Relaxed structures from a DFT study of atomic H adsorbed on Ir(111) precovered with 1.9 (MeCp) per nm²

They can include metastable forms and reference structures, such as a clean host or a free molecule. Learned potentials proposed many of the starting structures, and made any amorphous part.

A slab (C18H21Ir150), relaxed in rev-vdW-DF2 with the first 100 atoms held:
189
Lattice="13.643 0 0 -6.8215 11.8152 0 0 0 27.5" pbc="T T F"
Ir 1.364 0.788 6
Ir 4.093 0.788 6
Ir 6.821 0.788 6
Ir 9.55 0.788 6
Ir 12.279 0.788 6
Ir 0 3.151 6
Ir 2.729 3.151 6
Ir 5.457 3.151 6
Ir 8.186 3.151 6
Ir 10.914 3.151 6
Ir -1.364 5.514 6
Ir 1.364 5.514 6
Ir 4.093 5.514 6
Ir 6.822 5.514 6
Ir 9.55 5.514 6
Ir -2.729 7.877 6
Ir 0 7.877 6
Ir 2.729 7.877 6
Ir 5.457 7.877 6
Ir 8.186 7.877 6
Ir -4.093 10.24 6
Ir -1.364 10.24 6
Ir 1.364 10.24 6
Ir 4.093 10.24 6
Ir 6.822 10.24 6
Ir 0 0 8.228
Ir 2.729 0 8.228
Ir 5.457 0 8.228
Ir 8.186 0 8.228
Ir 10.914 0 8.228
Ir -1.364 2.363 8.228
Ir 1.364 2.363 8.228
Ir 4.093 2.363 8.228
Ir 6.822 2.363 8.228
Ir 9.55 2.363 8.228
Ir -2.729 4.726 8.228
Ir 0 4.726 8.228
Ir 2.729 4.726 8.228
Ir 5.457 4.726 8.228
Ir 8.186 4.726 8.228
Ir -4.093 7.089 8.228
Ir -1.364 7.089 8.228
Ir 1.364 7.089 8.228
Ir 4.093 7.089 8.228
Ir 6.821 7.089 8.228
Ir -5.457 9.452 8.228
Ir -2.729 9.452 8.228
Ir 0 9.452 8.228
Ir 2.729 9.452 8.228
Ir 5.457 9.452 8.228
Ir 0 1.575 10.456
Ir 2.729 1.575 10.456
Ir 5.457 1.575 10.456
Ir 8.186 1.575 10.456
Ir 10.914 1.575 10.456
Ir -1.364 3.938 10.456
Ir 1.364 3.938 10.456
Ir 4.093 3.938 10.456
Ir 6.822 3.938 10.456
Ir 9.55 3.938 10.456
Ir -2.729 6.301 10.456
Ir 0 6.301 10.456
Ir 2.729 6.301 10.456
Ir 5.457 6.301 10.456
Ir 8.186 6.301 10.456
Ir -4.093 8.665 10.456
Ir -1.364 8.665 10.456
Ir 1.364 8.665 10.456
Ir 4.093 8.665 10.456
Ir 6.821 8.665 10.456
Ir -5.457 11.027 10.456
Ir -2.729 11.027 10.456
Ir 0 11.027 10.456
Ir 2.729 11.027 10.456
Ir 5.457 11.027 10.456
Ir 1.364 0.788 12.684
Ir 4.093 0.788 12.684
Ir 6.821 0.788 12.684
Ir 9.55 0.788 12.684
Ir 12.279 0.788 12.684
Ir 0 3.151 12.684
Ir 2.729 3.151 12.684
Ir 5.457 3.151 12.684
Ir 8.186 3.151 12.684
Ir 10.914 3.151 12.684
Ir -1.364 5.514 12.684
Ir 1.364 5.514 12.684
Ir 4.093 5.514 12.684
Ir 6.822 5.514 12.684
Ir 9.55 5.514 12.684
Ir -2.729 7.877 12.684
Ir 0 7.877 12.684
Ir 2.729 7.877 12.684
Ir 5.457 7.877 12.684
Ir 8.186 7.877 12.684
Ir -4.093 10.24 12.684
Ir -1.364 10.24 12.684
Ir 1.364 10.24 12.684
Ir 4.093 10.24 12.684
Ir 6.822 10.24 12.684
Ir 2.724 0.018 14.914
Ir 5.457 0.005 14.902
Ir 10.909 0.004 14.914
Ir 13.635 0.003 14.897
Ir 1.374 2.356 14.909
Ir 4.087 2.364 14.912
Ir 6.812 2.358 14.905
Ir 9.565 2.354 14.909
Ir 12.264 2.362 14.914
Ir -2.73 4.737 14.908
Ir -0.002 4.734 14.905
Ir 2.738 4.716 14.903
Ir 5.44 4.72 14.909
Ir 8.188 4.724 14.893
Ir -4.076 7.082 14.905
Ir -1.368 7.093 14.912
Ir 1.354 7.085 14.905
Ir 4.089 7.089 14.891
Ir 6.821 7.089 14.892
Ir -2.715 9.447 14.911
Ir -0.013 9.449 14.913
Ir -5.455 9.455 14.893
Ir 2.721 9.467 14.914
Ir 5.451 9.465 14.898
Ir 1.379 11.809 14.91
Ir 8.161 1.595 17.049
Ir 1.343 3.954 17.044
Ir -4.134 8.679 17.044
Ir 0.007 1.584 17.051
Ir -1.363 3.928 17.057
Ir 6.85 3.961 17.055
Ir 9.525 3.951 17.07
Ir 2.736 6.316 17.065
Ir 5.46 6.327 17.08
Ir 8.164 6.297 17.07
Ir 4.093 8.628 17.056
Ir 1.38 8.664 17.061
Ir 6.825 8.659 17.074
Ir -5.47 11.009 17.07
Ir -2.731 11.016 17.053
Ir -0.011 11.036 17.067
Ir 5.484 11.012 17.148
Ir 5.48 1.562 17.154
Ir 0.023 6.288 17.165
Ir 2.704 1.558 17.275
Ir 10.918 1.599 17.277
Ir 4.104 3.969 17.264
Ir -2.755 6.285 17.267
Ir -1.363 8.694 17.272
Ir 2.714 11.007 17.27
C 4.98 1.842 19.21
C -0.489 6.584 19.218
C 5.013 11.295 19.21
C 11.609 0.966 19.261
C 3.58 1.293 19.259
C 10.201 1.257 19.313
C 2.625 2.369 19.308
C 4.785 3.333 19.254
C 3.384 3.651 19.306
C -1.883 6.019 19.261
C -2.851 7.082 19.305
C -0.702 8.072 19.262
C -2.108 8.373 19.306
C 3.625 10.72 19.257
C 2.648 11.773 19.313
H 3.389 0.302 19.678
H 12.376 1.626 19.675
H 5.565 3.982 19.657
H -2.062 5.024 19.673
H -3.846 6.993 19.742
H 0.068 8.726 19.679
H -2.534 9.274 19.748
H 3.458 9.717 19.657
H 9.772 2.155 19.761
H 1.633 2.291 19.756
H 2.98 4.56 19.751
H 1.662 11.671 19.766
H 7.009 11.183 20.046
H 6.072 0.179 20.066
H 6.955 1.729 20.087
H 0.59 4.926 20.095
H 1.493 6.463 20.083
H 6.131 9.64 20.055
C 5.964 1.266 20.209
C 0.496 6.015 20.22
C 6.018 10.726 20.192
H 5.618 1.451 21.244
H 5.691 10.918 21.232
H 0.158 6.22 21.254
